Relaxed point defects in La3Nb8O24 (Pmm2)

Each is one defect in a periodic cell, named by the atoms that it adds and removes. Nearby atoms may have rearranged, and its site needn't be the most stable one. Unless it was free, the lattice is the bulk crystal's, which may come from another functional.

One O vacancy (La6Nb16O47, net moment 1.1 μB), relaxed in r2SCAN:
69
Lattice="7.8297 0 7.8707 -7.8297 -7.9432 0 -15.6594 -15.8864 -15.7413" pbc="T T T"
Nb -17.634 -17.988 -13.755
O -15.668 -17.86 -13.782
O -13.988 -15.886 -13.705
O -17.811 -19.869 -13.645
O -13.755 -17.769 -11.754
O -13.755 -14.004 -11.754
Nb -17.629 -21.765 -9.877
O -17.434 -19.866 -9.886
Nb -13.69 -18.153 -9.853
Nb -17.639 -17.944 -9.874
O -11.792 -17.77 -9.791
O -15.538 -17.393 -9.849
O -11.792 -14.003 -9.791
O -13.925 -19.923 -9.626
O -9.855 -15.886 -9.608
O -13.679 -17.402 -7.992
O -13.679 -14.371 -7.992
O -9.784 -17.802 -7.854
O -9.784 -13.971 -7.854
La -11.64 -15.886 -7.844
La -7.854 -15.886 -7.838
O -13.577 -19.87 -6.059
O -11.75 -17.595 -5.989
O -9.587 -15.886 -6.038
O -11.75 -14.178 -5.989
Nb -13.658 -21.765 -5.887
Nb -13.665 -17.946 -5.868
O -7.839 -13.913 -5.911
Nb -9.804 -13.784 -5.884
Nb -9.811 -10.017 -5.879
O -7.826 -9.896 -5.95
O -9.981 -11.904 -5.775
O -6.115 -7.943 -5.812
La -7.867 -15.886 -4.037
O -5.924 -9.983 -3.964
O -9.686 -17.658 -3.926
O -9.686 -14.115 -3.926
O -5.722 -7.943 -2.094
O -7.708 -14.38 -1.978
Nb -9.809 -13.829 -2.003
Nb -5.86 -13.62 -1.983
O -9.605 -11.906 -2.016
Nb -9.799 -10.008 -2.006
Nb -5.824 -9.906 -2.014
O -7.834 -9.569 -1.972
Nb -5.824 -5.981 -2.014
O -3.881 -9.997 -1.92
O -3.881 -5.89 -1.92
O -6.096 -11.85 -1.755
O -2.052 -7.943 -1.789
O -1.926 -9.82 0.005
O -5.856 -9.581 0.013
La -3.853 -7.943 -0.001
La -0.033 -7.943 0.048
O -5.856 -6.306 0.013
O -1.926 -6.066 0.005
O -5.748 -11.903 1.812
O -3.915 -9.627 1.901
O -1.753 -7.943 1.86
O -3.915 -6.259 1.901
O 0.004 -5.991 1.921
Nb -5.835 -13.827 2.003
Nb -5.829 -10.008 1.984
Nb -1.981 -5.869 1.992
O -1.875 -9.701 3.942
La -0.021 -7.943 3.877
O -1.875 -6.185 3.942
O 1.906 -5.903 3.907
O -0.004 -6.317 5.898
